Relaxed structures from a DFT study of a neutral N atom on Si's site in Cl-covered Si(001)-2×1

They can include metastable forms and reference structures, such as a clean host or a free molecule. Learned potentials proposed many of the starting structures, and made any amorphous part.

A slab (Cl16H32NSi223, net moment 1 μB), relaxed in r2SCAN+rVV10 with the first 64 atoms held:
272
Lattice="15.3748 0 0 0 15.3748 0 0 0 32.5" pbc="T T F"
H 1.133 1.922 6
H 2.711 1.922 6
H 4.977 1.922 6
H 6.554 1.922 6
H 8.82 1.922 6
H 10.398 1.922 6
H 12.664 1.922 6
H 14.242 1.922 6
H 1.133 5.766 6
H 2.711 5.766 6
H 4.977 5.766 6
H 6.554 5.766 6
H 8.82 5.766 6
H 10.398 5.766 6
H 12.664 5.766 6
H 14.242 5.766 6
H 1.133 9.609 6
H 2.711 9.609 6
H 4.977 9.609 6
H 6.554 9.609 6
H 8.82 9.609 6
H 10.398 9.609 6
H 12.664 9.609 6
H 14.242 9.609 6
H 1.133 13.453 6
H 2.711 13.453 6
H 4.977 13.453 6
H 6.554 13.453 6
H 8.82 13.453 6
H 10.398 13.453 6
H 12.664 13.453 6
H 14.242 13.453 6
Si 0 1.922 6.968
Si 3.844 1.922 6.968
Si 7.687 1.922 6.968
Si 11.531 1.922 6.968
Si 0 5.766 6.968
Si 3.844 5.766 6.968
Si 7.687 5.766 6.968
Si 11.531 5.766 6.968
Si 0 9.609 6.968
Si 3.844 9.609 6.968
Si 7.687 9.609 6.968
Si 11.531 9.609 6.968
Si 0 13.453 6.968
Si 3.844 13.453 6.968
Si 7.687 13.453 6.968
Si 11.531 13.453 6.968
Si 0 0 8.327
Si 3.844 0 8.327
Si 7.687 0 8.327
Si 11.531 0 8.327
Si 0 3.844 8.327
Si 3.844 3.844 8.327
Si 7.687 3.844 8.327
Si 11.531 3.844 8.327
Si 0 7.687 8.327
Si 3.844 7.687 8.327
Si 7.687 7.687 8.327
Si 11.531 7.687 8.327
Si 0 11.531 8.327
Si 3.844 11.531 8.327
Si 7.687 11.531 8.327
Si 11.531 11.531 8.327
Si 1.922 0 9.675
Si 5.768 0 9.683
Si 9.607 0 9.677
Si 13.453 0 9.681
Si 1.922 3.843 9.673
Si 13.453 3.843 9.679
Si 5.785 3.875 9.709
Si 9.59 3.876 9.704
Si 1.922 7.687 9.672
Si 5.764 7.688 9.682
Si 9.611 7.687 9.676
Si 13.453 7.687 9.677
Si 1.922 11.531 9.673
Si 5.785 11.5 9.708
Si 9.59 11.498 9.704
Si 13.453 11.531 9.679
Si 1.924 1.923 11.024
Si 5.77 1.932 11.033
Si 9.606 1.932 11.021
Si 13.452 1.923 11.036
Si 1.924 5.767 11.021
Si 13.452 5.767 11.031
Si 1.924 9.608 11.021
Si 13.452 9.608 11.031
Si 5.77 13.443 11.033
Si 9.606 13.442 11.021
Si 1.924 13.452 11.024
Si 13.452 13.452 11.035
Si 5.812 5.817 11.098
Si 9.56 5.818 11.089
Si 5.812 9.559 11.097
Si 9.561 9.556 11.089
Si 0.007 1.922 12.381
Si 3.842 1.925 12.381
Si 11.522 1.925 12.381
Si 7.695 1.969 12.38
Si 0.007 5.766 12.377
Si 3.842 5.772 12.373
Si 11.521 5.772 12.373
Si 0.007 9.608 12.377
Si 3.842 9.603 12.373
Si 11.52 9.603 12.373
Si 3.842 13.45 12.381
Si 7.695 13.406 12.38
Si 11.521 13.45 12.381
Si 0.007 13.452 12.381
Si 7.691 6.023 12.56
Si 7.69 9.353 12.558
Si 0.011 -0.001 13.733
Si 3.838 0 13.731
Si 7.699 0 13.72
Si 11.519 0 13.731
Si 0.011 3.845 13.732
Si 3.842 3.85 13.73
Si 7.698 3.938 13.729
Si 11.514 3.85 13.731
Si 0.012 7.687 13.728
Si 3.937 7.688 13.722
N 7.69 7.686 13.714
Si 11.428 7.687 13.72
Si 7.698 11.436 13.729
Si 0.011 11.529 13.732
Si 3.842 11.525 13.73
Si 11.514 11.525 13.73
Si 6.038 7.687 14.857
Si 9.348 7.686 14.899
Si 13.409 7.687 15.047
Si 1.925 0 15.105
Si 5.773 0 15.058
Si 9.604 0 15.101
Si 13.452 0 15.063
Si 1.928 3.846 15.102
Si 5.777 3.845 15.062
Si 9.599 3.846 15.104
Si 13.449 3.846 15.06
Si 1.972 7.687 15.087
Si 1.927 11.529 15.102
Si 5.777 11.529 15.063
Si 9.599 11.529 15.104
Si 13.449 11.528 15.06
Si 5.832 5.819 16.321
Si 5.831 9.555 16.321
Si 5.774 1.921 16.404
Si 13.452 1.924 16.406
Si 9.549 5.818 16.38
Si 13.446 5.774 16.396
Si 9.548 9.555 16.379
Si 13.445 9.601 16.396
Si 5.774 13.453 16.404
Si 13.452 13.451 16.406
Si 1.926 1.924 16.465
Si 9.604 1.921 16.463
Si 1.933 5.774 16.454
Si 1.933 9.6 16.454
Si 1.926 13.451 16.465
Si 9.604 13.453 16.463
Si 3.919 5.802 17.728
Si 11.521 5.801 17.731
Si 3.919 9.572 17.728
Si 11.52 9.573 17.73
Si 3.883 1.923 17.785
Si 7.658 1.92 17.795
Si 11.557 1.924 17.785
Si 15.345 1.924 17.787
Si 7.658 5.765 17.781
Si 15.346 5.774 17.776
Si 7.657 9.61 17.78
Si 15.345 9.6 17.776
Si 3.883 13.451 17.785
Si 7.658 13.454 17.795
Si 11.557 13.45 17.785
Si 15.346 13.451 17.787
Si 3.897 0 19.142
Si 11.573 0 19.141
Si 15.331 0 19.142
Si 7.644 3.847 19.143
Si 3.917 3.87 19.104
Si 11.554 3.87 19.106
Si 15.332 3.852 19.133
Si 3.904 7.687 19.129
Si 7.644 7.687 19.138
Si 11.565 7.687 19.128
Si 15.332 7.687 19.141
Si 3.916 11.504 19.105
Si 7.644 11.528 19.142
Si 11.553 11.504 19.106
Si 15.332 11.522 19.133
Si 7.644 0 19.152
Si 1.928 0 20.399
Si 9.612 0 20.412
Si 9.61 3.849 20.403
Si 1.941 3.861 20.374
Si 1.932 7.687 20.392
Si 9.607 7.687 20.406
Si 1.941 11.514 20.374
Si 9.61 11.525 20.403
Si 5.767 0 20.595
Si 13.451 0 20.583
Si 5.768 3.85 20.586
Si 13.439 3.859 20.561
Si 5.771 7.687 20.589
Si 13.447 7.687 20.576
Si 5.768 11.524 20.585
Si 13.439 11.515 20.561
Si 1.936 1.935 21.706
Si 9.614 1.926 21.731
Si 1.931 5.768 21.72
Si 9.61 5.767 21.734
Si 1.931 9.607 21.72
Si 9.61 9.607 21.734
Si 1.936 13.439 21.707
Si 9.613 13.448 21.73
Si 5.767 1.926 21.979
Si 13.446 1.934 21.958
Si 5.769 5.767 21.983
Si 13.449 5.767 21.97
Si 5.769 9.607 21.983
Si 13.449 9.607 21.97
Si 5.767 13.448 21.978
Si 13.446 13.441 21.958
Si 0.099 1.934 23.185
Si 3.747 1.926 23.213
Si 7.787 1.926 23.218
Si 11.439 1.926 23.218
Si 0.098 5.766 23.202
Si 3.749 5.766 23.219
Si 7.786 5.766 23.225
Si 11.437 5.766 23.221
Si 0.098 9.608 23.202
Si 3.749 9.608 23.219
Si 7.786 9.608 23.225
Si 11.437 9.608 23.221
Si 0.099 13.44 23.185
Si 3.747 13.448 23.213
Si 7.787 13.449 23.218
Si 11.439 13.449 23.218
Si 0.704 0 24.39
Si 3.121 -0.001 24.415
Si 8.404 0 24.427
Si 10.822 0 24.428
Si 0.711 3.845 24.419
Si 3.127 3.844 24.43
Si 8.404 3.844 24.437
Si 10.821 3.844 24.436
Si 0.711 7.687 24.419
Si 3.127 7.687 24.431
Si 8.404 7.687 24.439
Si 10.82 7.687 24.437
Si 0.712 11.53 24.419
Si 3.127 11.53 24.43
Si 8.404 11.531 24.437
Si 10.821 11.53 24.436
Cl 15.355 -0.001 26.318
Cl 15.368 3.84 26.348
Cl 15.37 7.687 26.35
Cl 15.369 11.534 26.348
Cl 3.808 0 26.356
Cl 7.696 0 26.36
Cl 11.518 0 26.365
Cl 3.828 3.843 26.365
Cl 7.697 3.842 26.371
Cl 11.525 3.845 26.37
Cl 3.826 7.687 26.367
Cl 7.697 7.687 26.373
Cl 11.525 7.687 26.371
Cl 3.828 11.531 26.366
Cl 7.697 11.532 26.371
Cl 11.525 11.53 26.37

A slab (Cl16H32NSi223, net moment 1 μB), relaxed in r2SCAN+rVV10 with the first 64 atoms held:
272
Lattice="15.3748 0 0 0 15.3748 0 0 0 32.5" pbc="T T F"
H 1.133 1.922 6
H 2.711 1.922 6
H 4.977 1.922 6
H 6.554 1.922 6
H 8.82 1.922 6
H 10.398 1.922 6
H 12.664 1.922 6
H 14.242 1.922 6
H 1.133 5.766 6
H 2.711 5.766 6
H 4.977 5.766 6
H 6.554 5.766 6
H 8.82 5.766 6
H 10.398 5.766 6
H 12.664 5.766 6
H 14.242 5.766 6
H 1.133 9.609 6
H 2.711 9.609 6
H 4.977 9.609 6
H 6.554 9.609 6
H 8.82 9.609 6
H 10.398 9.609 6
H 12.664 9.609 6
H 14.242 9.609 6
H 1.133 13.453 6
H 2.711 13.453 6
H 4.977 13.453 6
H 6.554 13.453 6
H 8.82 13.453 6
H 10.398 13.453 6
H 12.664 13.453 6
H 14.242 13.453 6
Si 0 1.922 6.968
Si 3.844 1.922 6.968
Si 7.687 1.922 6.968
Si 11.531 1.922 6.968
Si 0 5.766 6.968
Si 3.844 5.766 6.968
Si 7.687 5.766 6.968
Si 11.531 5.766 6.968
Si 0 9.609 6.968
Si 3.844 9.609 6.968
Si 7.687 9.609 6.968
Si 11.531 9.609 6.968
Si 0 13.453 6.968
Si 3.844 13.453 6.968
Si 7.687 13.453 6.968
Si 11.531 13.453 6.968
Si 0 0 8.327
Si 3.844 0 8.327
Si 7.687 0 8.327
Si 11.531 0 8.327
Si 0 3.844 8.327
Si 3.844 3.844 8.327
Si 7.687 3.844 8.327
Si 11.531 3.844 8.327
Si 0 7.687 8.327
Si 3.844 7.687 8.327
Si 7.687 7.687 8.327
Si 11.531 7.687 8.327
Si 0 11.531 8.327
Si 3.844 11.531 8.327
Si 7.687 11.531 8.327
Si 11.531 11.531 8.327
Si 1.925 0 9.676
Si 5.774 0 9.69
Si 9.608 0 9.682
Si 13.456 0 9.684
Si 1.923 3.839 9.672
Si 13.455 3.844 9.682
Si 5.776 3.851 9.688
Si 9.588 3.892 9.721
Si 1.921 7.687 9.673
Si 5.756 7.688 9.669
Si 9.616 7.687 9.673
Si 13.454 7.687 9.681
Si 1.923 11.536 9.672
Si 5.776 11.524 9.688
Si 9.588 11.483 9.721
Si 13.455 11.531 9.682
Si 1.939 1.921 11.028
Si 5.789 1.931 11.042
Si 9.621 1.938 11.027
Si 13.467 1.923 11.04
Si 1.912 5.761 11.016
Si 5.766 5.786 11.041
Si 13.446 5.767 11.037
Si 1.912 9.614 11.016
Si 5.766 9.589 11.041
Si 13.446 9.608 11.038
Si 5.789 13.444 11.042
Si 9.621 13.437 11.027
Si 1.938 13.453 11.028
Si 13.466 13.452 11.04
Si 9.545 5.849 11.119
Si 9.545 9.526 11.119
Si 0.025 1.922 12.387
Si 3.859 1.925 12.385
Si 11.54 1.927 12.389
Si 7.719 1.994 12.394
Si 0.008 5.764 12.383
Si 3.829 5.766 12.364
Si 11.524 5.778 12.395
Si 0.008 9.61 12.383
Si 3.829 9.609 12.364
Si 11.524 9.598 12.396
Si 7.719 13.38 12.394
Si 11.54 13.448 12.389
Si 0.025 13.453 12.387
Si 3.859 13.451 12.386
Si 7.588 6.093 12.512
Si 7.588 9.282 12.512
N 7.272 7.687 13.385
Si 0.039 0 13.742
Si 3.865 0 13.738
Si 7.731 0 13.727
Si 11.548 0 13.74
Si 0.038 3.844 13.74
Si 3.865 3.852 13.733
Si 11.546 3.851 13.744
Si 7.719 3.996 13.74
Si 0.071 7.687 13.733
Si 3.897 7.688 13.708
Si 7.719 11.378 13.74
Si 0.038 11.53 13.74
Si 3.866 11.524 13.733
Si 11.546 11.524 13.744
Si 11.591 7.688 13.755
Si 6.024 7.687 14.734
Si 1.956 0 15.114
Si 5.806 0 15.064
Si 9.638 0 15.114
Si 13.484 0 15.075
Si 1.959 3.846 15.11
Si 5.804 3.844 15.068
Si 13.485 3.845 15.076
Si 9.637 3.864 15.117
Si 1.995 7.687 15.103
Si 13.527 7.687 15.085
Si 1.959 11.529 15.11
Si 5.804 11.531 15.068
Si 9.637 11.511 15.116
Si 13.485 11.53 15.076
Si 9.788 7.687 15.219
Si 5.908 5.839 16.284
Si 5.907 9.535 16.284
Si 5.816 1.921 16.411
Si 13.494 1.923 16.422
Si 13.519 5.765 16.426
Si 13.519 9.61 16.426
Si 5.816 13.454 16.411
Si 13.494 13.452 16.422
Si 1.966 1.924 16.476
Si 9.646 1.929 16.47
Si 1.991 5.772 16.468
Si 9.694 5.756 16.51
Si 1.99 9.603 16.468
Si 9.693 9.619 16.51
Si 9.646 13.446 16.47
Si 1.966 13.451 16.476
Si 3.997 5.813 17.717
Si 3.996 9.561 17.717
Si 0.016 1.923 17.805
Si 3.928 1.924 17.793
Si 7.703 1.923 17.803
Si 11.603 1.925 17.803
Si 0.041 5.767 17.805
Si 7.719 5.774 17.784
Si 11.645 5.761 17.829
Si 0.041 9.608 17.805
Si 7.719 9.601 17.784
Si 11.644 9.614 17.829
Si 11.603 13.449 17.803
Si 0.016 13.452 17.805
Si 3.928 13.451 17.793
Si 7.703 13.452 17.803
Si 3.983 3.878 19.103
Si 7.7 3.852 19.148
Si 3.966 7.687 19.133
Si 3.982 11.496 19.103
Si 7.7 11.523 19.148
Si 0.009 0 19.161
Si 3.947 0 19.152
Si 7.696 0 19.16
Si 11.624 0 19.157
Si 0.021 3.846 19.162
Si 11.646 3.837 19.175
Si 0.018 7.687 19.163
Si 7.706 7.687 19.152
Si 11.644 7.687 19.175
Si 0.021 11.529 19.162
Si 11.645 11.538 19.175
Si 1.983 0 20.416
Si 9.662 0 20.426
Si 9.668 3.849 20.42
Si 2.012 3.862 20.388
Si 1.998 7.687 20.406
Si 9.669 7.687 20.426
Si 2.012 11.513 20.388
Si 9.667 11.526 20.42
Si 5.821 0 20.603
Si 13.506 0 20.606
Si 13.523 3.84 20.617
Si 5.828 3.851 20.593
Si 5.831 7.687 20.598
Si 13.52 7.687 20.618
Si 5.828 11.524 20.593
Si 13.523 11.534 20.617
Si 2.002 1.935 21.724
Si 9.668 1.926 21.748
Si 1.995 5.768 21.737
Si 1.995 9.607 21.737
Si 2.002 13.439 21.724
Si 9.668 13.449 21.748
Si 9.67 5.766 21.753
Si 9.67 9.609 21.753
Si 5.828 1.927 21.987
Si 13.518 1.919 22.002
Si 5.83 5.767 21.992
Si 13.518 5.764 22.006
Si 5.83 9.607 21.992
Si 13.518 9.611 22.006
Si 5.828 13.447 21.987
Si 13.518 13.456 22.002
Si 0.175 1.927 23.218
Si 3.815 1.926 23.227
Si 7.843 1.925 23.235
Si 11.495 1.923 23.238
Si 0.17 5.765 23.229
Si 3.814 5.766 23.233
Si 7.845 5.766 23.24
Si 11.496 5.765 23.243
Si 0.17 9.609 23.229
Si 3.815 9.608 23.233
Si 7.845 9.609 23.24
Si 11.496 9.609 23.243
Si 0.175 13.447 23.218
Si 3.815 13.449 23.228
Si 7.843 13.45 23.235
Si 11.495 13.451 23.238
Si 0.793 0 24.425
Si 3.204 0 24.436
Si 8.456 0 24.446
Si 10.873 0 24.448
Si 0.784 3.843 24.443
Si 3.199 3.844 24.446
Si 0.784 7.687 24.444
Si 3.199 7.687 24.448
Si 0.784 11.531 24.443
Si 3.199 11.531 24.446
Si 8.46 3.844 24.453
Si 10.877 3.843 24.455
Si 8.461 7.687 24.454
Si 10.877 7.687 24.456
Si 8.46 11.531 24.453
Si 10.877 11.532 24.455
Cl 0.068 -0.001 26.353
Cl 3.907 0 26.371
Cl 7.751 0 26.38
Cl 11.576 0 26.383
Cl 0.069 3.841 26.373
Cl 3.906 3.842 26.379
Cl 7.753 3.842 26.387
Cl 11.582 3.842 26.389
Cl 0.07 7.687 26.375
Cl 3.905 7.687 26.381
Cl 7.755 7.687 26.388
Cl 11.582 7.688 26.39
Cl 0.069 11.533 26.373
Cl 3.906 11.533 26.379
Cl 7.753 11.532 26.387
Cl 11.582 11.533 26.389

A slab (Cl15H32NSi223), relaxed in r2SCAN+rVV10 with the first 64 atoms held:
271
Lattice="15.3748 0 0 0 15.3748 0 0 0 32.5" pbc="T T F"
H 1.133 1.922 6
H 2.711 1.922 6
H 4.977 1.922 6
H 6.554 1.922 6
H 8.82 1.922 6
H 10.398 1.922 6
H 12.664 1.922 6
H 14.242 1.922 6
H 1.133 5.766 6
H 2.711 5.766 6
H 4.977 5.766 6
H 6.554 5.766 6
H 8.82 5.766 6
H 10.398 5.766 6
H 12.664 5.766 6
H 14.242 5.766 6
H 1.133 9.609 6
H 2.711 9.609 6
H 4.977 9.609 6
H 6.554 9.609 6
H 8.82 9.609 6
H 10.398 9.609 6
H 12.664 9.609 6
H 14.242 9.609 6
H 1.133 13.453 6
H 2.711 13.453 6
H 4.977 13.453 6
H 6.554 13.453 6
H 8.82 13.453 6
H 10.398 13.453 6
H 12.664 13.453 6
H 14.242 13.453 6
Si 0 1.922 6.968
Si 3.844 1.922 6.968
Si 7.687 1.922 6.968
Si 11.531 1.922 6.968
Si 0 5.766 6.968
Si 3.844 5.766 6.968
Si 7.687 5.766 6.968
Si 11.531 5.766 6.968
Si 0 9.609 6.968
Si 3.844 9.609 6.968
Si 7.687 9.609 6.968
Si 11.531 9.609 6.968
Si 0 13.453 6.968
Si 3.844 13.453 6.968
Si 7.687 13.453 6.968
Si 11.531 13.453 6.968
Si 0 0 8.327
Si 3.844 0 8.327
Si 7.687 0 8.327
Si 11.531 0 8.327
Si 0 3.844 8.327
Si 3.844 3.844 8.327
Si 7.687 3.844 8.327
Si 11.531 3.844 8.327
Si 0 7.687 8.327
Si 3.844 7.687 8.327
Si 7.687 7.687 8.327
Si 11.531 7.687 8.327
Si 0 11.531 8.327
Si 3.844 11.531 8.327
Si 7.687 11.531 8.327
Si 11.531 11.531 8.327
Si 1.922 0 9.679
Si 5.765 0 9.687
Si 9.609 0 9.681
Si 13.453 0 9.687
Si 1.922 3.844 9.68
Si 5.765 3.843 9.688
Si 9.609 3.843 9.682
Si 13.454 3.843 9.688
Si 1.922 7.687 9.681
Si 5.765 7.687 9.688
Si 9.609 7.687 9.682
Si 13.453 7.687 9.688
Si 1.922 11.531 9.68
Si 5.765 11.532 9.688
Si 9.609 11.532 9.682
Si 13.454 11.532 9.688
Si 1.922 1.922 11.034
Si 5.764 1.92 11.049
Si 9.609 1.921 11.037
Si 13.455 1.92 11.049
Si 1.922 5.765 11.036
Si 5.764 5.765 11.049
Si 9.609 5.765 11.038
Si 13.454 5.765 11.049
Si 1.922 9.61 11.036
Si 5.764 9.61 11.049
Si 9.609 9.61 11.038
Si 13.454 9.61 11.049
Si 1.922 13.453 11.034
Si 5.764 13.454 11.049
Si 9.609 13.454 11.037
Si 13.455 13.455 11.049
Si 0.011 1.918 12.401
Si 3.833 1.921 12.401
Si 7.693 1.919 12.401
Si 11.526 1.92 12.401
Si 0.008 5.763 12.403
Si 3.835 5.765 12.402
Si 7.693 5.764 12.401
Si 11.526 5.764 12.401
Si 0.008 9.611 12.403
Si 3.835 9.611 12.402
Si 7.693 9.61 12.401
Si 11.526 9.611 12.401
Si 0.011 13.456 12.401
Si 3.833 13.455 12.401
Si 7.693 13.455 12.401
Si 11.526 13.455 12.401
Si 0.022 0 13.767
Si 3.825 0 13.763
Si 7.695 0 13.763
Si 11.523 0 13.763
Si 0.013 3.837 13.759
Si 3.83 3.841 13.76
Si 7.696 3.84 13.759
Si 11.523 3.841 13.759
Si 0.013 7.687 13.76
Si 3.83 7.688 13.76
Si 7.696 7.687 13.758
Si 11.523 7.688 13.758
Si 0.013 11.536 13.759
Si 3.83 11.534 13.76
Si 7.696 11.534 13.759
Si 11.523 11.535 13.759
Si 5.755 0 15.094
Si 9.609 0 15.142
Si 13.462 0 15.094
Si 1.921 3.838 15.145
Si 5.762 3.839 15.095
Si 9.609 3.838 15.136
Si 13.457 3.836 15.095
Si 1.922 7.687 15.146
Si 5.762 7.687 15.094
Si 9.61 7.687 15.135
Si 13.456 7.687 15.095
Si 1.921 11.537 15.145
Si 5.762 11.536 15.095
Si 9.609 11.537 15.136
Si 13.457 11.539 15.095
Si 1.927 0 15.166
Si 5.756 1.917 16.447
Si 13.46 1.915 16.449
Si 5.76 5.763 16.44
Si 13.461 5.76 16.438
Si 5.76 9.612 16.44
Si 13.461 9.615 16.438
Si 5.756 13.458 16.447
Si 13.46 13.46 16.449
Si 1.927 1.928 16.535
Si 9.608 1.921 16.512
Si 1.919 5.76 16.509
Si 9.61 5.761 16.497
Si 1.919 9.615 16.509
Si 9.61 9.614 16.497
Si 1.926 13.446 16.535
Si 9.608 13.454 16.512
Si 7.645 1.912 17.83
Si 11.569 1.909 17.834
Si 3.872 5.759 17.834
Si 7.654 5.76 17.82
Si 11.569 5.755 17.816
Si 15.342 5.763 17.841
Si 3.872 9.615 17.834
Si 7.654 9.615 17.82
Si 11.569 9.62 17.816
Si 15.342 9.613 17.841
Si 7.645 13.463 17.83
Si 11.569 13.466 17.834
Si 3.886 1.932 17.867
Si 15.339 1.926 17.857
Si 3.886 13.443 17.867
Si 15.339 13.449 17.857
Si 11.594 7.687 19.15
Si 3.896 0 19.218
Si 7.638 0 19.205
Si 11.566 0 19.217
Si 15.321 0 19.213
Si 7.626 3.836 19.177
Si 11.592 3.833 19.178
Si 3.909 3.864 19.232
Si 15.322 3.853 19.219
Si 3.873 7.687 19.175
Si 7.64 7.687 19.165
Si 15.33 7.687 19.196
Si 3.909 11.511 19.232
Si 7.626 11.539 19.177
Si 11.593 11.542 19.178
Si 15.322 11.522 19.219
Si 9.606 3.788 20.398
Si 9.628 7.687 20.389
Si 9.606 11.586 20.398
Si 1.92 0 20.471
Si 9.593 0 20.49
Si 1.924 3.85 20.474
Si 1.92 7.687 20.462
Si 1.924 11.525 20.474
Si 5.75 7.687 20.601
Si 13.445 7.688 20.631
Si 5.775 0 20.67
Si 13.443 0 20.666
Si 5.8 3.88 20.692
Si 13.437 3.86 20.673
Si 5.8 11.495 20.692
Si 13.437 11.515 20.673
Si 9.617 5.722 21.655
Si 9.617 9.652 21.655
Si 1.919 1.924 21.796
Si 9.593 1.931 21.805
Si 1.923 5.773 21.8
Si 1.923 9.602 21.8
Si 9.593 13.443 21.805
Si 1.919 13.451 21.796
Si 5.776 1.937 22.057
Si 13.438 1.929 22.058
Si 5.817 5.846 22.075
Si 13.414 5.802 22.062
Si 5.816 9.529 22.075
Si 13.414 9.573 22.062
Si 5.776 13.438 22.057
Si 13.438 13.446 22.058
Si 11.337 5.787 23.243
Si 7.921 6.071 23.221
Si 7.921 9.304 23.221
Si 11.337 9.588 23.243
Si 0.093 1.925 23.287
Si 3.747 1.926 23.282
Si 11.414 1.938 23.3
Si 7.781 2.011 23.314
Si 0.083 5.776 23.284
Si 3.762 5.784 23.285
Si 0.083 9.599 23.284
Si 3.762 9.59 23.285
Si 0.093 13.45 23.287
Si 3.747 13.449 23.282
Si 7.781 13.364 23.314
Si 11.414 13.437 23.3
N 8.512 7.687 23.786
Si 10.266 7.688 24.222
Si 0.713 0 24.498
Si 3.132 0 24.495
Si 8.382 0 24.499
Si 10.8 0 24.497
Si 0.716 3.853 24.492
Si 3.136 3.854 24.488
Si 10.792 3.881 24.49
Si 8.386 4.046 24.495
Si 0.704 7.687 24.51
Si 3.12 7.687 24.513
Si 8.386 11.33 24.495
Si 0.716 11.522 24.492
Si 3.136 11.521 24.488
Si 10.792 11.494 24.49
Cl 10.38 7.688 26.273
Cl 0.01 0 26.433
Cl 3.838 0 26.429
Cl 7.694 0 26.441
Cl 11.504 0 26.433
Cl 0.028 3.849 26.433
Cl 3.832 3.845 26.426
Cl 11.548 3.934 26.405
Cl 7.68 4.035 26.431
Cl 3.861 7.688 26.436
Cl 15.331 7.687 26.43
Cl 7.679 11.339 26.431
Cl 11.548 11.441 26.405
Cl 0.028 11.526 26.433
Cl 3.832 11.531 26.426
